Relaxed crystal structures

Ac5GaTe4 (I4/m), relaxed in r2SCAN:
{"group": "I4/m", "cell": {"a": 10.625, "c": 6.696}, "sites": [["Ga", "2a", 0, 0, 0], ["Ac", "2b", 0, 0, 0.5], ["Ac", "8h", 0.0961, 0.2827, 0], ["Te", "8h", 0.1958, 0.5942, 0]]}

La4AsTe7 (P-4m2), relaxed in r2SCAN:
{"group": "P-4m2", "cell": {"a": 4.48, "c": 18.761}, "sites": [["La", "2g", 0, 0.5, 0.1328], ["La", "2g", 0, 0.5, 0.6383], ["As", "1a", 0, 0, 0], ["Te", "1b", 0.5, 0.5, 0], ["Te", "1c", 0.5, 0.5, 0.5], ["Te", "1d", 0, 0, 0.5], ["Te", "2g", 0, 0.5, 0.3148], ["Te", "2g", 0, 0.5, 0.8162]]}
